Relaxed structures: Pnma CaTiO3(010) on R-3m KPrO2(10-14)

2 cells of CaTiO3(010) on 2 of KPrO2(10-14), with [10-1] along [1-210]; the film is strained by −1.7% and −4.7% in the plane and +2.5% along its normal. The learned potential PET-MAD placed the film on the substrate, for up to three pairs of terminations. DFT then relaxed up to 6 Å on each side of the interface, with the rest of the substrate held and the rest of the film rigid, and the same atoms of each slab alone.

The interface (20 Ca, 14 K, 88 O, 14 Pr and 20 Ti atoms), relaxed in r2SCAN+rVV10:
156
Lattice="7.2941 0 0 0 7.5 0 0 0 50.4" pbc="T T F"
K 0.005 4.317 7.428
K 3.652 4.317 7.428
O 1.821 6.493 7.54
O 5.468 6.493 7.54
Pr 3.644 0.465 7.606
Pr 7.291 0.465 7.606
O 1.822 2.133 7.795
O 5.469 2.133 7.795
O 0.001 0.746 9.957
O 3.648 0.746 9.957
Pr 1.82 2.377 10.164
Pr 5.467 2.377 10.164
K 1.826 6.088 10.219
K 5.473 6.088 10.219
O 0 3.954 10.406
O 3.647 3.954 10.406
O 1.823 2.56 12.659
O 5.471 2.56 12.659
K 0 0.406 12.848
K 3.647 0.406 12.848
Pr 0 4.156 12.848
Pr 3.647 4.156 12.848
O 1.823 5.753 13.037
O 5.471 5.753 13.037
O 0 4.333 15.272
O 3.647 4.333 15.272
K 1.823 2.18 15.461
K 5.471 2.18 15.461
Pr 1.823 5.93 15.461
Pr 5.471 5.93 15.461
O 0 0.026 15.65
O 3.647 0.026 15.65
O 1.823 6.107 17.886
O 5.471 6.107 17.886
Pr 0 0.203 18.075
Pr 3.647 0.203 18.075
K 0 3.953 18.075
K 3.647 3.953 18.075
O 1.823 1.8 18.264
O 5.471 1.8 18.264
O 0.008 0.397 20.481
O 3.642 0.405 20.482
Pr 1.818 1.997 20.697
Pr 5.476 1.991 20.7
K 1.834 5.717 20.705
K 5.458 5.72 20.7
O 7.293 3.594 20.938
O 3.653 3.553 20.965
O 5.543 2.1 23.135
K 7.266 0.013 23.197
O 1.768 2.144 23.161
K 3.621 7.455 23.171
Pr 3.645 3.655 23.427
Pr 7.283 3.734 23.401
O 1.913 5.395 23.382
O 5.413 5.494 23.379
O 3.67 1.558 25.066
O 1.46 0.014 25.238
O 5.121 3.761 25.323
O 0.022 5.203 25.297
Ti 1.845 5.698 25.268
Ti 5.5 5.691 25.266
Ti 1.872 1.839 25.421
Ti 5.468 1.892 25.448
O 0.017 2.302 25.427
O 5.839 0.027 25.524
O 2.213 3.742 25.52
O 3.67 5.97 25.615
Ca 0.109 0.027 27.331
Ca 3.772 0.057 27.331
O 1.999 1.633 27.295
O 5.212 1.999 27.307
Ca 0.145 3.895 27.287
Ca 3.771 3.952 27.306
O 5.679 5.453 27.373
O 1.614 5.773 27.361
O 0.01 2.331 28.992
O 5.899 0.03 29.08
O 2.25 3.753 29.053
O 3.667 6.08 29.055
Ti 1.808 1.887 29.312
Ti 5.494 1.856 29.319
Ti 1.852 5.611 29.275
Ti 5.487 5.623 29.278
O 1.446 0.027 29.512
O 3.66 1.488 29.544
O 5.1 3.759 29.515
O 0.025 5.244 29.588
O 5.813 1.702 31.238
O 1.624 2.187 31.238
Ca 3.547 3.603 31.237
Ca 7.149 3.648 31.239
O 2.165 5.452 31.238
O 5.271 5.937 31.238
Ca 3.502 7.398 31.239
Ca 7.194 7.353 31.237
O 1.481 0.006 32.924
O 3.663 1.506 32.882
O 5.128 3.756 32.924
O 0.016 5.256 32.882
Ti 1.839 1.88 33.19
Ti 5.485 1.88 33.19
Ti 1.838 5.63 33.19
Ti 5.487 5.63 33.19
O 5.842 0.001 33.454
O 0.013 2.249 33.5
O 2.195 3.751 33.454
O 3.66 5.999 33.5
Ca 3.823 0.11 35.143
Ca 0.129 0.161 35.142
O 2.053 1.569 35.142
O 5.157 2.057 35.143
Ca 0.176 3.86 35.143
Ca 3.776 3.911 35.142
O 5.7 5.319 35.142
O 1.51 5.807 35.143
O 5.843 0 36.83
O 0.013 2.246 36.786
O 2.196 3.75 36.83
O 3.66 5.996 36.786
Ti 1.84 1.881 37.094
Ti 5.484 1.882 37.096
Ti 1.837 5.632 37.096
Ti 5.487 5.631 37.094
O 1.483 0.005 37.362
O 3.664 1.504 37.403
O 5.13 3.755 37.362
O 0.017 5.254 37.403
O 5.777 1.71 39.029
O 1.645 2.154 39.029
Ca 3.543 3.621 39.02
Ca 7.166 3.639 39.025
O 2.13 5.46 39.029
O 5.292 5.904 39.029
Ca 3.519 7.389 39.025
Ca 7.19 7.371 39.02
O 1.408 0.001 40.795
O 3.654 1.437 40.764
O 5.056 3.751 40.795
O 0.007 5.187 40.764
Ti 1.83 1.894 41.024
Ti 5.493 1.879 41.022
Ti 1.846 5.629 41.022
Ti 5.477 5.644 41.024
O 5.9 0.001 41.195
O 0.005 2.338 41.191
O 2.253 3.751 41.195
O 3.652 6.088 41.191
Ca 0.18 0.056 42.802
Ca 3.723 0.183 42.78
Ca 3.827 3.806 42.802
Ca 0.076 3.933 42.78
O 1.943 1.646 42.944
O 5.257 1.982 42.945
O 5.59 5.396 42.944
O 1.61 5.732 42.945

The strained slab of Pnma CaTiO3(010) alone (20 Ca, 60 O and 20 Ti atoms), relaxed in r2SCAN+rVV10:
100
Lattice="7.2941 0 0 0 7.5 0 0 0 32" pbc="T T F"
O 3.673 1.562 7.006
O 0.026 5.312 7.006
O 1.529 0.031 7.276
O 5.176 3.781 7.276
Ti 1.959 1.919 7.532
Ti 5.438 2.019 7.528
Ti 5.606 5.669 7.533
Ti 1.791 5.769 7.528
O 0.013 2.112 7.649
O 5.711 0.01 7.741
O 2.064 3.76 7.74
O 3.66 5.862 7.65
Ca 3.832 0.071 9.23
Ca 0.184 3.821 9.23
Ca 0.104 0.247 9.296
Ca 3.75 3.997 9.296
O 2.123 1.626 9.377
O 5.133 2.109 9.376
O 5.77 5.375 9.377
O 1.486 5.859 9.376
O 0.024 2.302 10.973
O 3.671 6.052 10.973
O 5.864 0.051 11.062
O 2.216 3.801 11.062
Ti 1.841 1.91 11.334
Ti 5.485 1.899 11.327
Ti 1.838 5.649 11.327
Ti 5.488 5.659 11.335
O 1.496 0.054 11.588
O 5.143 3.804 11.588
O 3.673 1.567 11.661
O 0.026 5.317 11.661
O 5.818 1.738 13.259
O 1.629 2.223 13.258
Ca 3.552 3.638 13.257
Ca 7.154 3.683 13.26
O 2.17 5.487 13.259
O 5.276 5.973 13.258
Ca 3.507 7.434 13.26
Ca 7.199 7.388 13.257
O 1.486 0.041 14.944
O 3.668 1.542 14.903
O 5.133 3.791 14.944
O 0.021 5.292 14.903
Ti 1.844 1.915 15.211
Ti 5.49 1.915 15.21
Ti 1.843 5.665 15.21
Ti 5.492 5.665 15.211
O 5.847 0.037 15.474
O 0.018 2.285 15.521
O 2.2 3.787 15.474
O 3.665 6.035 15.521
Ca 3.828 0.145 17.164
Ca 0.134 0.197 17.163
O 2.058 1.605 17.163
O 5.162 2.092 17.163
Ca 0.181 3.896 17.164
Ca 3.781 3.947 17.163
O 5.705 5.355 17.163
O 1.515 5.842 17.163
O 0.018 2.282 18.807
O 3.665 6.032 18.807
O 5.848 0.036 18.85
O 2.2 3.786 18.85
Ti 1.845 1.916 19.115
Ti 5.489 1.917 19.116
Ti 1.843 5.667 19.116
Ti 5.492 5.666 19.115
O 1.488 0.04 19.383
O 3.669 1.54 19.424
O 5.135 3.79 19.383
O 0.022 5.29 19.424
O 5.782 1.745 21.05
O 1.65 2.19 21.05
Ca 3.548 3.657 21.041
Ca 7.171 3.675 21.046
O 2.135 5.495 21.05
O 5.298 5.94 21.05
Ca 3.524 7.425 21.046
Ca 7.195 7.407 21.041
O 1.413 0.036 22.816
O 3.659 1.472 22.785
O 5.061 3.786 22.816
O 0.012 5.223 22.785
Ti 1.835 1.93 23.044
Ti 5.498 1.915 23.043
Ti 1.851 5.665 23.043
Ti 5.482 5.68 23.044
O 5.905 0.037 23.216
O 0.01 2.374 23.211
O 2.258 3.787 23.216
O 3.657 6.124 23.211
Ca 0.185 0.092 24.822
Ca 3.728 0.219 24.801
Ca 3.832 3.842 24.822
Ca 0.081 3.969 24.801
O 1.948 1.682 24.965
O 5.262 2.018 24.966
O 5.595 5.432 24.965
O 1.615 5.768 24.966

The interface (20 Ca, 14 K, 88 O, 14 Pr and 20 Ti atoms), relaxed in r2SCAN+rVV10:
156
Lattice="7.2941 0 0 0 7.5 0 0 0 50.4" pbc="T T F"
K 0.005 4.317 7.082
K 3.652 4.317 7.082
O 1.821 6.493 7.194
O 5.468 6.493 7.194
Pr 3.644 0.465 7.26
Pr 7.291 0.465 7.26
O 1.822 2.133 7.448
O 5.469 2.133 7.448
O 0.001 0.746 9.61
O 3.648 0.746 9.61
Pr 1.82 2.377 9.817
Pr 5.467 2.377 9.817
K 1.826 6.088 9.873
K 5.473 6.088 9.873
O 0 3.954 10.06
O 3.647 3.954 10.06
O 1.823 2.56 12.312
O 5.471 2.56 12.312
K 0 0.406 12.501
K 3.647 0.406 12.501
Pr 0 4.156 12.501
Pr 3.647 4.156 12.501
O 1.823 5.753 12.69
O 5.471 5.753 12.69
O 0 4.333 14.926
O 3.647 4.333 14.926
K 1.823 2.18 15.115
K 5.471 2.18 15.115
Pr 1.823 5.93 15.115
Pr 5.471 5.93 15.115
O 0 0.026 15.304
O 3.647 0.026 15.304
O 1.823 6.107 17.539
O 5.471 6.107 17.539
Pr 0 0.203 17.728
Pr 3.647 0.203 17.728
K 0 3.953 17.728
K 3.647 3.953 17.728
O 1.823 1.8 17.918
O 5.471 1.8 17.918
O 3.65 0.394 20.141
O 7.289 0.397 20.143
K 1.818 5.742 20.32
K 5.478 5.743 20.324
Pr 1.826 1.988 20.364
Pr 5.468 1.993 20.361
O 0 3.572 20.517
O 3.643 3.586 20.507
O 1.842 2.178 22.848
K 0.01 0.013 22.855
K 3.665 0.018 22.85
O 5.447 2.205 22.862
Pr 0.006 3.848 22.947
Pr 3.645 3.876 22.936
O 1.804 5.41 23.097
O 5.489 5.384 23.133
O 0.061 3.536 25.294
O 3.44 3.781 25.295
O 7.066 0.17 25.37
Ca 5.519 1.928 25.414
Ca 1.819 1.967 25.42
Ca 1.925 5.669 25.439
Ca 5.497 5.815 25.446
O 3.704 7.37 25.373
O 5.423 4.234 27.076
O 0.369 5.642 27.091
O 1.776 0.499 27.15
O 4.048 1.89 27.157
Ti 3.588 0.013 27.285
Ti 7.261 0.009 27.274
Ti 3.625 3.719 27.325
Ti 7.22 3.768 27.317
O 6.832 1.908 27.511
O 1.779 3.342 27.484
O 3.199 5.631 27.477
O 5.426 7.106 27.56
O 3.398 0.27 29.284
Ca 5.313 1.707 29.277
Ca 1.628 1.775 29.261
O 3.902 3.595 29.257
O 7.066 4.048 29.252
Ca 1.674 5.53 29.265
Ca 5.282 5.546 29.268
O 0.242 7.346 29.279
O 1.785 3.391 30.909
O 5.432 7.141 30.909
O 6.897 1.891 30.95
O 3.25 5.641 30.95
Ti 3.608 0.015 31.217
Ti 7.253 0.015 31.217
Ti 3.606 3.765 31.217
Ti 7.255 3.765 31.217
O 1.781 0.384 31.527
O 3.963 1.887 31.481
O 5.428 4.134 31.527
O 0.316 5.637 31.481
O 6.925 0.192 33.169
Ca 1.945 1.995 33.17
Ca 5.544 2.046 33.169
O 0.174 3.455 33.169
O 3.278 3.942 33.169
Ca 5.592 5.745 33.17
Ca 1.897 5.796 33.169
O 3.821 7.205 33.169
O 1.782 0.381 34.813
O 5.429 4.131 34.813
O 3.964 1.886 34.856
O 0.317 5.636 34.856
Ti 3.608 0.016 35.121
Ti 7.253 0.017 35.123
Ti 3.606 3.767 35.123
Ti 7.255 3.766 35.121
O 6.898 1.89 35.389
O 1.786 3.389 35.43
O 3.251 5.64 35.389
O 5.433 7.139 35.43
O 3.392 0.323 37.074
Ca 5.316 1.738 37.074
Ca 1.623 1.783 37.076
O 3.934 3.587 37.075
O 7.039 4.073 37.074
Ca 1.669 5.488 37.074
Ca 5.27 5.533 37.076
O 0.287 7.337 37.075
O 6.905 1.901 38.739
O 1.788 3.409 38.681
O 3.258 5.651 38.739
O 5.435 7.159 38.681
Ti 3.598 0.01 38.988
Ti 3.6 3.748 38.993
Ti 7.245 3.76 38.988
Ti 7.247 7.497 38.993
O 3.979 1.897 39.267
O 0.332 5.647 39.267
O 1.785 0.402 39.351
O 5.432 4.152 39.351
O 6.896 0.207 40.947
O 0.224 3.465 40.946
O 3.249 3.957 40.947
O 3.871 7.215 40.946
Ca 5.509 2.095 41.028
Ca 1.862 5.845 41.028
Ca 1.954 1.931 41.084
Ca 5.601 5.681 41.084
O 3.83 1.856 42.595
O 0.183 5.606 42.595
O 1.771 0.22 42.678
O 5.418 3.97 42.678
Ti 3.719 0.018 42.785
Ti 7.202 0.127 42.792
Ti 0.072 3.768 42.785
Ti 3.555 3.877 42.792
O 6.923 1.88 43.067
O 3.276 5.63 43.067
O 1.786 3.402 43.295
O 5.433 7.152 43.295

The strained slab of Pnma CaTiO3(010) alone (20 Ca, 60 O and 20 Ti atoms), relaxed in r2SCAN+rVV10:
100
Lattice="7.2941 0 0 0 7.5 0 0 0 32" pbc="T T F"
O 7.039 0.141 7.021
O 0.054 3.57 7.023
O 3.383 3.908 7.022
O 3.713 7.332 7.022
Ca 5.59 1.951 7.17
Ca 1.843 2.095 7.193
Ca 1.942 5.732 7.171
Ca 5.487 5.84 7.192
O 1.774 0.519 8.786
O 4.031 1.923 8.784
O 5.419 4.274 8.794
O 0.385 5.668 8.787
Ti 3.615 3.794 8.949
Ti 7.238 3.806 8.948
Ti 7.265 0.037 8.956
Ti 3.594 0.062 8.955
O 6.818 1.917 9.17
O 1.773 3.352 9.203
O 3.171 5.673 9.171
O 5.422 7.103 9.203
O 3.41 0.318 10.939
O 3.888 3.627 10.939
O 7.055 4.061 10.941
O 0.246 7.374 10.938
Ca 1.631 1.81 10.951
Ca 5.309 1.785 10.955
Ca 1.661 5.524 10.955
Ca 5.279 5.557 10.952
O 6.894 1.922 12.62
O 1.782 3.423 12.579
O 3.247 5.672 12.62
O 5.429 7.173 12.579
Ti 3.605 0.046 12.886
Ti 7.251 0.046 12.886
Ti 3.604 3.796 12.886
Ti 7.252 3.796 12.886
O 1.778 0.416 13.197
O 3.961 1.918 13.15
O 5.426 4.165 13.197
O 0.314 5.668 13.15
O 6.923 0.223 14.839
Ca 1.942 2.026 14.84
Ca 5.542 2.078 14.838
O 0.172 3.486 14.839
O 3.276 3.973 14.839
Ca 1.894 5.828 14.838
Ca 5.589 5.776 14.84
O 3.819 7.236 14.839
O 1.779 0.413 16.483
O 3.961 1.917 16.526
O 5.426 4.163 16.483
O 0.314 5.667 16.526
Ti 3.606 0.047 16.791
Ti 7.25 0.048 16.792
Ti 3.603 3.798 16.792
Ti 7.253 3.797 16.791
O 6.896 1.921 17.058
O 1.783 3.421 17.1
O 3.248 5.671 17.058
O 5.43 7.171 17.1
O 3.39 0.354 18.744
Ca 1.62 1.815 18.745
Ca 5.313 1.769 18.743
O 3.931 3.619 18.744
O 7.037 4.104 18.744
Ca 1.666 5.519 18.743
Ca 5.268 5.564 18.745
O 0.284 7.369 18.744
O 6.902 1.932 20.409
O 1.786 3.44 20.351
O 3.255 5.682 20.409
O 5.433 7.19 20.351
Ti 3.595 0.042 20.658
Ti 7.244 0.029 20.662
Ti 3.597 3.779 20.662
Ti 7.242 3.792 20.658
O 3.977 1.928 20.936
O 0.33 5.678 20.936
O 1.782 0.433 21.021
O 5.429 4.183 21.021
O 6.893 0.239 22.617
O 0.222 3.496 22.615
O 3.246 3.989 22.617
O 3.869 7.246 22.615
Ca 5.507 2.126 22.698
Ca 1.859 5.876 22.698
Ca 1.951 1.963 22.754
Ca 5.598 5.713 22.754
O 1.769 0.252 24.348
O 3.827 1.888 24.264
O 5.416 4.002 24.348
O 0.18 5.638 24.264
Ti 3.716 0.05 24.455
Ti 7.199 0.158 24.461
Ti 0.069 3.8 24.455
Ti 3.552 3.908 24.461
O 6.92 1.912 24.736
O 3.273 5.662 24.736
O 1.784 3.434 24.965
O 5.431 7.184 24.965
